Relaxed point defects in Sr2GeO4 (Pna21)

Each is one defect in a periodic cell, named by the atoms that it adds and removes. Nearby atoms may have rearranged, and its site needn't be the most stable one. Unless it was free, the lattice is the bulk crystal's, which may come from another functional.

One interstitial Al atom (AlGe16O64Sr32, charge +1), loosely relaxed in r2SCAN:
113
Lattice="0 5.8769 -9.9359 0 -5.8769 -9.9359 -14.3062 0 0" pbc="T T T"
O -11.429 0.786 -18.526
O -6.74 0.105 -17.627
O -0.033 -0.293 -17.108
Sr -9.004 1.309 -17.148
Sr -1.789 1.485 -17.136
O -3.605 0.029 -16.176
Sr -12.521 1.144 -16.221
Sr -5.521 1.693 -16.231
O -10.109 -0.254 -15.627
Ge -10.968 -1.715 -15.043
Ge -3.818 -1.257 -14.963
Sr -7.786 -1.691 -14.926
O -7.821 1.645 -14.865
O -0.735 1.421 -14.833
O -5.397 -2.002 -14.724
Sr -0.681 -1.233 -14.747
O -12.579 -1.091 -14.702
O -5.287 0.743 -13.805
O -12.37 1.935 -13.803
O -10.054 -2.141 -13.562
Sr -3.165 1.917 -13.601
O -2.943 -0.782 -13.47
Sr -10.077 1.151 -13.484
O -10.049 3.707 -13.545
Ge -6.906 1.275 -13.373
Ge -14.038 1.587 -13.371
O -7.704 -0.175 -12.697
O -0.47 -2.861 -12.592
O -14.267 0.14 -12.392
O -0.322 2.999 -12.447
O -7.162 -3.215 -12.325
O -7.119 2.631 -12.263
Sr -12.463 -1.629 -12.214
Sr -5.407 -1.343 -12.238
Sr -12.393 4.261 -12.211
Sr -5.314 4.495 -12.102
O -3.552 2.886 -11.368
Sr -8.942 -1.789 -11.281
Sr -1.809 -1.083 -11.266
O -10.754 0.005 -11.3
Sr -8.924 4.089 -11.258
O -3.629 -2.89 -11.177
Sr -1.786 4.673 -11.183
O -11.423 -3.178 -10.63
O -4.349 0.247 -10.625
O -11.424 2.712 -10.622
Sr -13.617 -4.607 -10.075
Ge -10.525 -4.633 -10.063
Sr -6.591 -4.394 -10.059
Sr -13.709 1.488 -10.138
Ge -3.431 1.687 -10.066
Ge -3.353 -4.218 -10.029
Ge -10.566 1.24 -10.043
O -6.695 -1.848 -9.947
O -13.682 -1.086 -9.889
Sr -6.553 1.705 -9.912
O -6.591 4.307 -9.938
O -13.658 4.678 -9.892
O -1.767 1.144 -9.822
O -1.693 -4.728 -9.745
O -8.93 -3.973 -9.71
O -8.964 1.9 -9.712
Sr -4.575 -1.372 -8.852
O -9.17 -0.935 -8.832
O -9.149 4.913 -8.809
O -1.948 -1.996 -8.719
O -4.354 2.374 -8.695
O -1.952 4.077 -8.717
O -11.489 0.795 -8.568
O -4.269 -3.884 -8.523
Sr -11.344 -1.776 -8.546
Ge -0.169 -1.717 -8.481
Sr -11.39 4.108 -8.501
Sr -4.312 4.788 -8.46
Ge -7.531 -1.376 -8.429
Ge -0.239 4.336 -8.39
Ge -7.488 4.526 -8.41
O -13.728 -3.183 -7.905
O -6.672 0.096 -7.875
O -13.813 2.79 -7.836
O -3.349 0.147 -7.442
O -7.213 3.143 -7.359
Sr -1.825 1.947 -7.304
O -7.261 -2.631 -7.223
Al -2.241 -1.099 -7.184
Sr -8.979 1.291 -7.228
O -0.492 -0.556 -7.116
O -10.76 -2.943 -6.374
Sr -5.314 1.634 -6.416
Sr -12.625 1.167 -6.304
O -10.781 2.889 -6.328
O -2.606 -2.272 -5.955
O -9.951 -0.277 -5.642
O -2.861 3.191 -5.548
Ge -10.897 -1.698 -5.123
Ge -4.054 -1.014 -4.994
O -0.642 1.29 -4.965
O -7.725 1.617 -5.001
Sr -7.723 -1.712 -4.853
O -12.513 -1.043 -4.836
Sr -0.621 -1.313 -4.577
O -5.157 -2.389 -4.467
O -12.357 1.948 -3.844
O -5.185 0.918 -3.725
Sr -10.054 1.187 -3.59
O -2.897 -0.911 -3.51
Ge -6.874 1.307 -3.473
Ge -14.033 1.602 -3.465
Sr -2.912 1.709 -3.448
O -7.624 -0.154 -2.752
O -14.27 0.174 -2.438
O -10.696 0.026 -1.401
O -4.158 0.189 -0.695

One interstitial Al atom (AlGe16O64Sr32, charge -1), loosely relaxed in r2SCAN:
113
Lattice="0 5.8769 -9.9359 0 -5.8769 -9.9359 -14.3062 0 0" pbc="T T T"
O -11.354 0.817 -18.46
O -6.949 -0.077 -17.141
Sr -9.014 1.349 -17.091
Sr -1.69 1.373 -17.079
O -14.299 -0.399 -17.026
O -3.583 -0.067 -16.203
Sr -5.511 1.659 -16.227
Sr -12.497 1.126 -16.148
O -10.131 -0.111 -15.479
Ge -10.93 -1.622 -14.957
Sr -7.751 -1.576 -14.968
Ge -3.788 -1.339 -14.97
O -7.837 1.773 -14.786
O -5.395 -2.02 -14.726
Sr -0.693 -1.257 -14.702
O -0.74 1.332 -14.744
O -12.586 -1.126 -14.635
O -5.301 0.765 -13.784
O -12.387 1.929 -13.736
Sr -3.151 1.907 -13.561
O -10.042 -2.097 -13.484
O -2.961 -0.79 -13.474
Sr -10.085 1.291 -13.385
Ge -6.892 1.364 -13.328
Ge -14.05 1.583 -13.275
O -0.559 -2.894 -12.738
O -7.721 -0.086 -12.682
O -0.395 3.063 -12.531
O -7.165 -3.132 -12.393
Sr -5.392 -1.292 -12.255
O -14.241 0.157 -12.251
Sr -12.512 -1.684 -12.159
O -7.001 2.73 -12.209
Sr -12.464 4.331 -12.135
Sr -8.97 -1.718 -11.258
O -3.548 2.902 -11.298
Sr -8.877 4.156 -11.251
O -3.741 -2.917 -11.23
Sr -1.827 -1.204 -11.16
O -10.873 0.031 -11.186
Sr -1.754 4.698 -11.158
O -11.179 2.838 -10.779
O -11.336 -3.133 -10.58
O -4.326 0.278 -10.598
Sr -6.547 -4.391 -10.233
Ge -10.418 1.365 -10.102
Ge -10.493 -4.615 -10.021
Sr -13.692 -4.389 -9.97
O -6.793 -1.829 -9.971
Ge -3.337 1.673 -10.026
Ge -3.328 -4.089 -9.918
O -13.978 -1.642 -9.946
Sr -13.548 1.069 -9.854
O -8.742 1.826 -9.928
Sr -6.406 1.816 -9.874
O -13.607 4.796 -9.852
O -1.685 1.098 -9.82
O -6.466 4.604 -9.844
O -8.862 -4.027 -9.682
O -1.735 -4.859 -9.618
O -2.592 -2.481 -8.893
Sr -4.729 -1.347 -8.858
O -9.215 -0.906 -8.772
O -9.116 4.788 -8.788
O -1.888 3.99 -8.711
O -4.61 -4.16 -8.629
O -4.221 2.349 -8.62
Sr -4.176 4.861 -8.57
O -11.192 1.265 -8.523
Sr -11.386 4.065 -8.521
Sr -11.383 -1.759 -8.436
Ge -7.576 -1.366 -8.422
Ge -0.187 4.305 -8.392
Ge -7.443 4.532 -8.34
Ge -0.068 -1.629 -8.157
O -6.675 0.091 -7.874
O -13.739 2.764 -7.878
O -13.725 -3.26 -7.701
O -13.237 -0.336 -7.738
Al -2.33 -1.523 -7.457
O -3.173 -0.042 -7.497
O -7.075 3.013 -7.535
Sr -8.942 1.348 -7.278
Sr -1.747 1.83 -7.275
O -7.275 -2.606 -7.203
Sr -5.25 1.636 -6.405
O -10.745 -2.896 -6.283
O -10.63 3.041 -6.268
Sr -12.421 1.259 -6.243
O -2.729 -2.445 -5.991
O -10.073 -0.148 -5.661
O -2.851 3.078 -5.502
Ge -10.917 -1.616 -5.073
Ge -4.045 -1.103 -5.114
O -0.508 1.175 -5.089
O -7.74 1.657 -5.041
Sr -7.682 -1.646 -4.862
Sr -0.641 -1.361 -4.685
O -12.528 -1.032 -4.668
O -5.192 -2.401 -4.479
O -5.194 0.94 -3.813
O -12.349 1.941 -3.705
O -9.969 -2.042 -3.609
O -2.903 -0.987 -3.612
Sr -10.027 1.232 -3.537
Ge -6.863 1.382 -3.529
Ge -14.05 1.559 -3.518
Sr -2.945 1.6 -3.294
O -7.577 -0.059 -2.728
O -0.086 0.194 -2.451
Sr -5.225 -1.303 -2.212
O -10.662 0.063 -1.375
O -3.954 0.282 -0.883

One interstitial Al atom (AlGe16O64Sr32, atomic moments summing to 0.6 μB), relaxed in r2SCAN:
113
Lattice="0 5.8769 -9.9359 0 -5.8769 -9.9359 -14.3062 0 0" pbc="T T T"
O -6.738 0.103 -17.631
Sr -9.005 1.294 -17.152
Sr -1.755 1.547 -17.159
O -0.07 -0.348 -17.057
O -3.602 0.038 -16.17
Sr -12.547 1.139 -16.235
Sr -5.504 1.714 -16.234
O -10.088 -0.29 -15.639
Ge -10.974 -1.738 -15.052
Ge -3.825 -1.258 -14.971
Sr -7.796 -1.703 -14.928
O -7.823 1.65 -14.871
O -0.757 1.432 -14.82
O -5.416 -1.98 -14.737
Sr -0.687 -1.24 -14.728
O -12.57 -1.083 -14.697
O -5.283 0.763 -13.812
O -12.376 1.946 -13.817
O -10.039 -2.164 -13.581
Sr -3.151 1.91 -13.607
O -2.952 -0.824 -13.463
Sr -10.09 1.152 -13.524
O -10.037 3.705 -13.542
Ge -6.906 1.279 -13.382
Ge -14.042 1.603 -13.371
O -7.698 -0.176 -12.711
O -0.443 -2.851 -12.556
O -14.265 0.15 -12.403
O -0.32 3.01 -12.438
O -7.18 -3.205 -12.341
Sr -5.394 -1.337 -12.255
O -7.118 2.631 -12.268
Sr -12.455 -1.618 -12.208
Sr -12.413 4.281 -12.178
Sr -5.311 4.495 -12.114
O -3.548 2.892 -11.378
Sr -8.939 -1.791 -11.294
O -10.727 0.027 -11.333
Sr -8.918 4.085 -11.261
O -3.634 -2.884 -11.154
Sr -1.731 -1.144 -11.176
Sr -1.767 4.674 -11.176
O -11.377 -3.175 -10.659
O -4.384 0.275 -10.643
O -11.427 2.717 -10.624
Ge -10.516 -4.639 -10.074
Sr -13.665 -4.469 -10.055
Sr -6.592 -4.405 -10.07
Ge -10.545 1.253 -10.065
Sr -13.69 1.378 -10.122
Ge -3.431 1.69 -10.077
Ge -3.372 -4.234 -10.029
O -6.686 -1.861 -9.958
O -13.742 -1.249 -10.026
Sr -6.541 1.705 -9.916
O -6.599 4.301 -9.942
O -13.654 4.757 -9.862
O -1.729 -4.784 -9.766
O -1.771 1.143 -9.834
O -8.92 -3.985 -9.707
O -8.945 1.915 -9.732
Sr -4.539 -1.394 -8.912
O -9.142 -0.918 -8.857
O -9.154 4.902 -8.804
O -1.793 -1.969 -8.664
O -4.356 2.383 -8.707
O -1.955 4.05 -8.733
O -11.416 -5.072 -8.594
O -11.448 0.794 -8.592
O -4.264 -3.881 -8.516
Sr -11.296 -1.802 -8.545
Sr -11.411 4.111 -8.506
Ge -7.511 -1.377 -8.44
Ge -0.248 4.328 -8.39
Ge -7.488 4.522 -8.412
Sr -4.295 4.788 -8.444
Ge -14.243 -1.575 -8.309
O -6.667 0.096 -7.881
O -13.815 2.764 -7.883
O -13.802 -3.265 -7.847
O -3.414 0.109 -7.488
O -7.218 3.137 -7.36
Sr -1.839 1.909 -7.306
O -7.271 -2.636 -7.23
Al -2.26 -1.109 -7.192
Sr -8.992 1.283 -7.244
O -0.648 -0.438 -6.915
Sr -5.301 1.616 -6.429
O -10.753 -2.969 -6.346
Sr -12.666 1.11 -6.337
O -10.804 2.868 -6.342
O -2.699 -2.274 -5.944
O -9.956 -0.302 -5.662
O -2.907 3.177 -5.58
Ge -10.908 -1.71 -5.111
Ge -4.036 -1 -4.996
O -7.73 1.594 -5.011
Sr -7.725 -1.706 -4.865
O -0.663 1.379 -4.926
O -12.506 -1.034 -4.78
Sr -0.642 -1.278 -4.562
O -5.186 -2.349 -4.486
O -12.344 1.953 -3.855
O -5.181 0.958 -3.695
Sr -10.067 1.171 -3.607
O -2.9 -0.908 -3.487
Ge -6.878 1.311 -3.477
Sr -2.9 1.73 -3.456
Ge -14.016 1.624 -3.448
O -7.62 -0.152 -2.752
O -14.267 0.189 -2.435
O -10.671 0.017 -1.409
O -4.22 0.195 -0.682

One interstitial Al atom (AlGe16O64Sr32, charge +2, atomic moments summing to 0.8 μB), loosely relaxed in r2SCAN:
113
Lattice="0 5.8769 -9.9359 0 -5.8769 -9.9359 -14.3062 0 0" pbc="T T T"
O -11.459 0.636 -18.592
O -6.684 0.167 -17.74
O -0.079 -0.232 -17.267
Sr -8.998 1.017 -17.215
O -3.621 0.04 -16.261
Sr -12.536 1.199 -16.346
Sr -5.457 1.752 -16.231
O -10.002 -0.29 -15.511
Ge -10.953 -1.712 -14.974
Ge -3.788 -1.23 -15.034
Sr -0.629 -1.274 -14.923
O -0.558 1.303 -14.925
O -7.784 1.618 -14.867
Sr -7.79 -1.692 -14.758
O -5.386 -1.884 -14.678
O -12.529 -0.962 -14.723
O -12.286 2.125 -13.897
O -5.182 0.948 -13.781
O -2.86 -0.795 -13.56
O -10.071 -2.156 -13.473
Sr -2.888 1.749 -13.536
Sr -10.038 1.123 -13.397
Ge -6.848 1.309 -13.375
Ge -13.954 1.667 -13.445
O -10.009 3.725 -13.446
O -0.502 -2.759 -12.699
O -0.376 3.118 -12.699
O -7.607 -0.1 -12.576
O -7.088 -3.11 -12.351
O -7.066 2.743 -12.35
O -14.149 0.328 -12.319
Sr -12.524 -1.621 -12.238
Sr -5.283 -1.328 -12.197
Sr -12.466 4.34 -12.075
O -3.555 -2.94 -11.301
Sr -8.923 -1.847 -11.257
Sr -1.745 -1.146 -11.291
O -3.506 2.904 -11.343
Sr -1.741 4.722 -11.263
O -10.752 -0.066 -11.188
Sr -8.901 4.09 -11.166
O -11.489 -3.211 -10.641
O -4.284 0.24 -10.62
O -11.335 2.717 -10.622
Ge -10.557 -4.638 -10.079
Sr -6.554 -4.443 -10.113
Ge -3.356 1.683 -10.068
Ge -3.399 -4.177 -10.041
Ge -10.509 1.252 -10.023
Sr -13.718 1.416 -10.024
Sr -6.447 1.669 -10.035
Sr -13.719 -4.607 -9.924
O -6.554 -1.87 -9.859
O -13.808 -1.135 -9.943
O -6.497 4.158 -9.882
O -13.702 4.573 -9.92
O -1.807 -4.863 -9.703
O -8.941 -4.007 -9.728
O -1.766 1.001 -9.728
O -8.852 1.77 -9.729
O -1.993 -2.029 -8.849
Sr -11.709 -1.64 -8.825
O -1.965 3.871 -8.84
O -9.096 4.76 -8.728
O -4.328 -3.731 -8.567
O -9.136 -0.986 -8.639
O -4.253 2.148 -8.59
Sr -4.164 -1.169 -8.546
O -11.419 0.875 -8.525
Sr -11.446 4.047 -8.466
Sr -4.2 4.7 -8.502
Ge -0.364 -1.576 -8.427
Ge -7.334 -1.244 -8.446
Ge -0.316 4.283 -8.418
Ge -7.386 4.496 -8.38
O -6.6 0.229 -7.875
O -13.804 -3.037 -7.845
O -13.856 2.827 -7.718
Sr -1.828 -4.242 -7.225
O -0.1 -0.302 -7.243
Sr -8.922 1.468 -7.191
Sr -1.84 1.626 -7.224
O -7.172 3.232 -7.181
O -7.663 -2.382 -7.057
Al -9.374 -1.791 -7.066
O -10.582 -2.997 -7.006
O -3.595 0.001 -6.369
Sr -12.666 1.232 -6.312
Sr -5.349 1.793 -6.28
O -10.751 2.882 -6.252
O -9.757 -0.647 -5.82
O -2.917 3.196 -5.69
O -2.752 -2.652 -5.644
Ge -3.717 -1.245 -5.118
Ge -11.121 -1.934 -4.934
Sr -0.575 -1.239 -4.879
O -0.647 1.29 -4.935
O -7.865 1.56 -4.888
O -5.315 -1.937 -4.82
Sr -7.697 -1.669 -4.527
O -12.333 -0.663 -4.535
O -5.208 0.962 -3.868
O -12.401 2.131 -3.885
Sr -10.235 1.073 -3.664
O -2.869 -0.773 -3.604
Sr -2.919 1.779 -3.553
Ge -6.865 1.342 -3.427
Ge -14.038 1.659 -3.446
O -7.492 -0.075 -2.527
Sr -5.207 -1.323 -2.257
O -14.235 0.31 -2.327
O -10.64 0.029 -1.434
O -4.27 0.236 -0.683

One interstitial Cu atom (CuGe16O64Sr32, charge +1), loosely relaxed in r2SCAN:
113
Lattice="0 5.8769 -9.9359 0 -5.8769 -9.9359 -14.3062 0 0" pbc="T T T"
O -11.441 0.781 -18.536
O -6.702 0.132 -17.649
O -0.079 -0.28 -17.239
Sr -8.978 1.318 -17.169
Sr -1.825 1.611 -17.115
O -3.604 -0.002 -16.249
Sr -12.473 0.915 -16.213
Sr -5.424 1.754 -16.225
O -10.149 -0.207 -15.599
Ge -10.938 -1.721 -15.032
Ge -3.823 -1.264 -15.027
Sr -7.789 -1.61 -14.926
Sr -0.682 -1.387 -14.927
O -0.657 1.16 -14.865
O -7.787 1.641 -14.861
O -5.426 -1.904 -14.683
O -12.592 -1.197 -14.724
O -5.18 0.928 -13.8
O -12.325 1.873 -13.838
O -10.026 -2.089 -13.538
O -2.893 -0.905 -13.533
Sr -2.899 1.681 -13.492
O -10.037 3.717 -13.536
Sr -10.032 1.167 -13.447
Ge -6.84 1.317 -13.378
Ge -14.011 1.581 -13.423
O -7.597 -0.144 -12.676
O -0.416 3.077 -12.73
O -0.36 -2.805 -12.573
O -14.222 0.276 -12.253
O -7.059 2.672 -12.274
O -7.059 -3.227 -12.23
Sr -12.462 -1.571 -12.189
Sr -5.319 -1.349 -12.174
Sr -12.456 4.256 -12.216
Sr -5.308 4.548 -12.17
O -3.547 -2.969 -11.287
Sr -8.84 -1.766 -11.256
Sr -1.743 -1.166 -11.271
O -10.684 -0.02 -11.259
O -3.53 2.901 -11.33
Sr -8.864 4.113 -11.258
Sr -1.766 4.695 -11.224
O -11.45 -3.206 -10.661
O -11.393 2.701 -10.673
O -4.247 0.207 -10.633
Ge -10.532 -4.638 -10.077
Ge -10.5 1.271 -10.058
Ge -3.358 1.66 -10.078
Sr -13.667 -4.581 -9.978
Ge -3.356 -4.208 -10.034
Sr -13.665 1.369 -10
Sr -6.509 -4.26 -9.92
O -6.503 -1.703 -9.88
O -13.656 -1.187 -9.865
Sr -6.501 1.628 -9.932
O -6.516 4.198 -9.901
O -13.685 4.608 -9.936
O -1.739 -4.839 -9.714
O -8.94 -3.955 -9.734
O -1.746 1.024 -9.738
O -8.902 1.933 -9.73
O -1.976 -1.992 -8.856
O -9.071 -0.908 -8.835
O -1.962 3.89 -8.82
O -9.107 4.931 -8.824
Sr -11.31 -1.697 -8.672
O -11.412 0.859 -8.568
O -4.257 2.1 -8.588
Sr -11.372 4.104 -8.568
O -4.256 -3.76 -8.546
Sr -4.249 -1.198 -8.519
Sr -4.241 4.657 -8.49
Ge -0.348 -1.53 -8.444
Ge -7.424 -1.333 -8.398
Ge -0.289 4.267 -8.434
Ge -7.443 4.54 -8.416
O -13.863 -3.062 -7.776
O -13.842 2.791 -7.765
O -6.665 0.132 -7.713
O -7.251 -2.677 -7.274
O -7.224 3.199 -7.298
O -0.165 -0.276 -7.218
Sr -8.956 1.331 -7.216
Sr -1.861 1.633 -7.244
O -10.73 -2.911 -6.41
O -10.721 2.939 -6.358
Cu -13.15 -2.216 -6.309
O -3.599 -0.021 -6.323
Sr -12.58 1.222 -6.319
Sr -5.406 1.774 -6.29
O -2.975 3.153 -5.697
O -2.837 -2.677 -5.577
O -10.016 -0.208 -5.601
Ge -10.83 -1.702 -5.119
Ge -3.813 -1.258 -5.074
Sr -7.747 -1.649 -4.939
O -12.554 -1.19 -4.893
O -0.646 1.443 -4.93
O -7.784 1.718 -4.92
O -5.397 -1.941 -4.758
Sr -0.819 -1.088 -4.718
O -5.195 0.948 -3.873
O -12.302 1.839 -3.859
O -2.974 -0.77 -3.551
Sr -10.002 1.232 -3.517
Sr -2.957 1.786 -3.531
Ge -6.851 1.336 -3.447
Ge -13.99 1.633 -3.433
O -7.608 -0.142 -2.774
O -14.293 0.197 -2.445
O -10.69 -0.012 -1.386
O -4.245 0.21 -0.645

One interstitial Cu atom (CuGe16O64Sr32, charge +3), loosely relaxed in r2SCAN:
113
Lattice="0 5.8769 -9.9359 0 -5.8769 -9.9359 -14.3062 0 0" pbc="T T T"
O -11.357 0.755 -18.426
O -6.64 0.084 -17.726
O -0.11 -0.185 -17.269
Sr -8.925 0.974 -17.167
O -3.589 0.04 -16.281
Sr -12.576 1.136 -16.348
Sr -5.416 1.719 -16.238
O -9.876 -0.397 -15.483
Ge -10.915 -1.764 -14.976
Ge -3.755 -1.223 -15.047
Sr -0.6 -1.274 -14.933
O -0.471 1.393 -14.93
O -7.716 1.582 -14.882
O -5.349 -1.89 -14.692
Sr -7.757 -1.752 -14.74
O -12.464 -0.942 -14.74
O -12.176 2.314 -14.053
O -5.131 0.949 -13.748
O -2.811 -0.773 -13.585
O -10.075 -2.216 -13.454
Sr -9.946 1.12 -13.517
Ge -13.859 1.802 -13.474
Sr -2.856 1.756 -13.53
Ge -6.805 1.29 -13.381
O -0.442 -2.678 -12.745
O -0.306 3.201 -12.691
O -7.585 -0.124 -12.609
O -7.174 -3.136 -12.506
O -13.939 0.457 -12.351
O -7.132 2.724 -12.383
Sr -12.483 -1.598 -12.237
Sr -5.282 -1.365 -12.209
Sr -5.222 4.503 -12.175
Sr -12.494 4.509 -12.051
O -3.528 -2.958 -11.336
Sr -8.898 -1.821 -11.272
Sr -1.729 -1.153 -11.311
O -3.488 2.888 -11.347
Sr -1.756 4.758 -11.266
O -10.696 -0.028 -11.247
Sr -8.901 4.126 -11.172
O -11.191 2.828 -10.822
O -4.278 0.211 -10.635
O -11.476 -3.125 -10.544
Sr -6.57 -4.462 -10.104
Ge -3.405 -4.182 -10.058
Ge -10.493 1.342 -10.141
Ge -3.353 1.656 -10.086
Ge -10.543 -4.54 -9.972
O -13.785 -1.076 -9.962
Sr -13.747 1.504 -10.047
Sr -6.443 1.584 -10.041
Sr -13.725 -4.543 -9.872
O -6.646 -1.858 -9.91
O -6.466 4.06 -9.852
O -13.63 4.603 -9.867
O -1.762 0.971 -9.759
O -1.821 -4.871 -9.681
O -8.828 1.732 -9.722
O -8.927 -3.911 -9.637
O -1.948 -2.056 -8.861
O -1.926 3.857 -8.885
Sr -11.68 -1.419 -8.794
O -11.491 1.079 -8.678
O -9.059 4.746 -8.737
O -4.351 -3.705 -8.602
O -4.23 2.112 -8.593
Sr -4.131 -1.162 -8.533
O -9.12 -0.892 -8.461
Sr -11.403 4.043 -8.504
Sr -4.172 4.679 -8.518
Ge -0.333 -1.543 -8.448
Ge -7.343 -1.32 -8.412
Ge -0.304 4.307 -8.401
Ge -7.364 4.421 -8.361
O -13.722 -2.959 -7.817
O -6.509 0.093 -7.826
O -13.857 2.879 -7.645
O -0.119 -0.245 -7.285
Sr -1.839 -4.214 -7.235
Sr -8.978 1.407 -7.22
Sr -1.83 1.65 -7.243
O -7.707 -2.573 -7.147
O -7.22 3.149 -7.149
Cu -9.494 -1.953 -7.004
O -10.766 -0.853 -6.373
O -3.548 -0.007 -6.337
Sr -12.667 1.199 -6.302
Sr -5.326 1.757 -6.318
O -10.755 2.85 -6.273
O -10.342 -3.194 -5.942
O -2.848 -2.687 -5.659
O -2.885 3.208 -5.709
Ge -3.781 -1.261 -5.111
Sr -0.704 -1.236 -4.968
Ge -11.269 -1.969 -4.885
O -7.997 1.196 -4.892
O -0.68 1.284 -4.903
O -5.382 -1.943 -4.839
Sr -7.721 -1.705 -4.604
O -12.623 -0.872 -4.599
O -5.244 0.939 -3.931
O -12.388 2.045 -3.882
O -10.055 -1.678 -3.622
O -2.922 -0.821 -3.595
Sr -2.953 1.753 -3.595
Sr -10.216 1.094 -3.5
Ge -6.905 1.24 -3.461
Ge -14.052 1.68 -3.438
O -7.441 -0.099 -2.412
O -14.268 0.408 -2.237
O -10.661 0.096 -1.286
O -4.279 0.23 -0.694

One interstitial Cu atom (CuGe16O64Sr32, charge -1), loosely relaxed in r2SCAN:
113
Lattice="0 5.8769 -9.9359 0 -5.8769 -9.9359 -14.3062 0 0" pbc="T T T"
O -0.06 -0.39 -17.097
O -6.969 -0.058 -17.144
Sr -9.023 1.373 -17.136
Sr -1.751 1.48 -17.118
O -3.584 -0.104 -16.266
Sr -12.54 1.132 -16.187
Sr -5.477 1.696 -16.237
O -10.136 -0.105 -15.52
Ge -10.944 -1.611 -14.99
Sr -7.788 -1.543 -14.987
Ge -3.797 -1.35 -15.026
Sr -0.688 -1.31 -14.801
O -0.682 1.252 -14.781
O -7.847 1.834 -14.792
O -5.43 -1.943 -14.742
O -12.59 -1.091 -14.65
O -5.247 0.972 -13.786
O -12.385 1.984 -13.76
O -10.034 -2.09 -13.529
O -2.958 -0.833 -13.522
Sr -2.955 1.695 -13.477
Sr -10.089 1.305 -13.44
Ge -6.893 1.419 -13.343
Ge -14.032 1.579 -13.301
O -0.564 -2.873 -12.738
O -7.677 -0.071 -12.731
O -0.467 3.055 -12.617
O -7.116 -3.139 -12.42
Sr -5.384 -1.267 -12.254
Sr -12.532 -1.663 -12.164
O -14.246 0.21 -12.21
O -6.99 2.746 -12.182
Sr -12.485 4.326 -12.132
O -3.787 -2.951 -11.328
Sr -8.949 -1.717 -11.286
O -10.835 0.045 -11.277
O -3.552 2.9 -11.294
Sr -8.883 4.176 -11.271
Sr -1.827 -1.266 -11.154
Sr -1.763 4.713 -11.187
O -11.204 2.846 -10.766
O -11.339 -3.105 -10.598
O -4.333 0.255 -10.583
Sr -6.5 -4.355 -10.245
Ge -10.503 -4.592 -10.054
Ge -10.444 1.355 -10.143
Ge -3.303 -4.056 -9.953
O -6.698 -1.778 -9.982
Ge -3.354 1.663 -10.032
Sr -13.723 -4.422 -9.932
O -13.971 -1.602 -9.928
O -8.773 1.827 -9.927
Sr -6.434 1.784 -9.866
O -13.639 4.716 -9.86
Sr -13.609 1.049 -9.798
O -6.453 4.609 -9.848
O -8.855 -4.037 -9.745
O -1.763 0.972 -9.71
O -1.771 -4.98 -9.62
O -2.549 -2.524 -9.075
O -9.208 -0.955 -8.821
O -1.923 3.847 -8.784
O -9.128 4.815 -8.822
Sr -4.61 -1.377 -8.725
O -11.378 -5.05 -8.563
O -4.589 -4.173 -8.648
O -11.243 1.15 -8.581
O -4.212 2.203 -8.554
Sr -11.407 4.104 -8.552
Sr -4.139 4.872 -8.633
Sr -11.445 -1.7 -8.456
Ge -7.553 -1.364 -8.462
Ge -0.254 4.251 -8.404
Ge -7.455 4.566 -8.361
Ge -0.18 -1.628 -8.159
O -6.724 0.101 -7.839
O -13.815 2.734 -7.81
O -13.76 -3.244 -7.722
O -13.334 -0.351 -7.665
O -7.134 3.033 -7.561
O -7.27 -2.64 -7.279
Cu -2.182 -1.408 -7.292
Sr -8.987 1.354 -7.316
Sr -1.819 1.658 -7.221
O -3.697 -0.241 -6.559
Sr -5.39 1.738 -6.377
O -10.774 -2.88 -6.295
O -10.674 3.056 -6.316
Sr -12.455 1.27 -6.248
O -3.044 -2.827 -5.747
O -10.093 -0.147 -5.687
O -2.9 3.046 -5.552
Ge -10.95 -1.604 -5.081
Ge -3.864 -1.341 -5.144
O -0.53 1.201 -5.06
O -7.777 1.675 -5.053
Sr -7.818 -1.548 -5.005
Sr -0.576 -1.341 -4.767
O -5.462 -1.927 -4.744
O -12.53 -0.974 -4.645
O -5.194 0.928 -3.981
O -2.902 -0.894 -3.713
O -12.359 1.977 -3.722
O -10.001 -2.021 -3.617
Sr -10.049 1.243 -3.55
Ge -6.847 1.376 -3.569
Ge -14.052 1.574 -3.497
Sr -2.98 1.652 -3.348
O -7.565 -0.053 -2.76
O -0.069 0.208 -2.431
Sr -5.269 -1.277 -2.274
O -10.692 0.074 -1.396
O -3.976 0.297 -0.945
